Relaxed surfaces of Zr8N7 (C2/m)

Miller indices refer to the conventional cell with roughly a = 11.3 Å, b = 6.5 Å, c = 5.6 Å, beta = 109.7°. A slab's termination, or an adsorbate's site, needn't be the most stable one. Unless it was free, the lattice is the bulk crystal's, which may come from another functional.

A (20-1) slab (21 N and 24 Zr atoms), relaxed in r2SCAN with the first 15 atoms held:
45
Lattice="6.4949 0 0 -3.2474 6.4751 0 0 0 26.5609" pbc="T T F"
N 0 0 12.104
Zr 1.585 1.654 12.113
Zr 4.91 1.654 12.113
N 0 3.227 12.108
N 3.247 3.248 12.101
Zr -1.662 4.821 12.096
Zr 1.662 4.821 12.096
Zr 3.247 3.225 14.341
Zr 0 0 14.405
N 1.615 1.614 14.403
N 4.88 1.614 14.403
Zr 0 3.228 14.4
N -1.624 4.851 14.403
N 1.624 4.851 14.403
Zr 3.247 0.003 14.465
N 0 0.009 7.456
N 3.247 3.233 7.454
N 0 6.471 7.474
Zr 1.687 1.567 7.604
Zr 4.808 1.567 7.604
Zr -1.692 4.906 7.611
Zr 1.692 4.906 7.611
Zr 0 0.002 9.827
N 1.619 1.618 9.783
N 4.876 1.618 9.783
Zr 3.247 3.232 9.823
N -1.633 4.859 9.783
N 1.633 4.859 9.783
Zr 0 6.47 9.761
Zr 0 3.241 9.872
N 0 0.014 16.71
Zr 1.596 1.596 16.683
Zr 4.898 1.596 16.683
N 0 3.222 16.69
Zr -1.596 4.866 16.694
Zr 1.596 4.866 16.694
N 0 6.439 16.715
Zr 3.247 0.009 18.894
Zr 0 3.234 18.877
Zr 3.247 6.442 18.889
Zr 3.247 3.231 18.965
N 1.623 1.611 19.064
N 4.872 1.611 19.064
N -1.621 4.847 19.076
N 1.621 4.847 19.076

A (111) slab (42 N and 48 Zr atoms), relaxed in r2SCAN:
90
Lattice="8.5865 0 0 -2.4334 12.7649 0 0 0 25.5813" pbc="T T F"
N 0.306 8.33 7.665
Zr 0.433 0.06 8.092
Zr -0.207 3.296 8.138
Zr -0.686 6.569 8.066
Zr -1.274 9.592 8.094
N 7.298 1.388 8.287
N 6.685 4.582 8.322
N 5.476 11.004 8.335
N 6.079 7.776 8.353
Zr 5.535 2.702 8.904
Zr 4.351 9.119 8.922
Zr 4.962 5.893 8.977
Zr 3.727 12.309 8.968
N 4.306 0.817 9.237
N 3.712 4.022 9.24
N 3.111 7.192 9.242
N 2.5 10.417 9.244
Zr 1.342 8.529 9.503
Zr 2.57 2.147 9.673
Zr 1.964 5.305 9.658
Zr 0.736 11.732 9.66
N 1.249 0.232 10.107
N 0.667 3.437 10.121
N 0.025 6.635 10.098
N -0.539 9.797 10.109
Zr 8.009 1.519 10.579
Zr 7.4 4.736 10.61
Zr 6.775 7.903 10.63
Zr 6.181 11.14 10.604
N 5.537 6.018 11.074
N 4.318 12.401 11.084
Zr 4.908 0.912 11.529
Zr 4.284 4.144 11.519
Zr 3.672 7.296 11.516
Zr 3.073 10.506 11.507
N 2.454 5.415 11.836
N 1.834 8.619 11.823
N 1.245 11.798 11.826
N 3.046 2.232 11.852
Zr 1.836 0.35 12.226
Zr 0.634 6.747 12.229
Zr 1.239 3.528 12.314
Zr 0.044 9.91 12.331
N 0.022 1.646 12.791
N -0.584 4.853 12.802
N -1.194 8.029 12.791
N -1.804 11.205 12.78
Zr 6.154 6.148 13.25
Zr 4.958 12.529 13.267
Zr 6.795 2.942 13.356
Zr 5.563 9.31 13.353
N 5.585 1.06 13.729
N 3.744 10.642 13.745
N 4.952 4.259 13.755
N 4.363 7.439 13.758
Zr 3.723 2.381 14.053
Zr 3.125 5.552 14.074
Zr 2.526 8.761 14.065
Zr 1.913 11.914 14.062
N 1.88 3.656 14.497
N 0.66 10.04 14.507
Zr 0.621 1.774 15.002
Zr 0.016 4.918 14.977
Zr -0.578 8.154 14.951
Zr -1.203 11.321 14.972
N 7.382 3.06 15.475
N 6.737 6.26 15.472
N 6.173 9.422 15.483
N 5.531 12.62 15.46
Zr 6.061 1.145 15.908
Zr 5.462 4.326 15.922
Zr 4.233 10.752 15.924
Zr 4.855 7.529 16.078
N 4.325 2.476 16.345
N 3.698 5.64 16.338
N 3.087 8.865 16.339
N 2.486 12.035 16.342
Zr 2.471 3.749 16.613
Zr 1.236 10.165 16.604
Zr 3.096 0.59 16.677
Zr 1.847 6.938 16.659
N 0.721 5.053 17.247
N 0.118 8.282 17.228
N 1.333 1.904 17.294
N -0.488 11.475 17.259
Zr -2.182 12.761 17.443
Zr -0.389 3.232 17.489
Zr -1.115 6.466 17.487
Zr -1.703 9.488 17.516
N 5.891 7.727 17.916
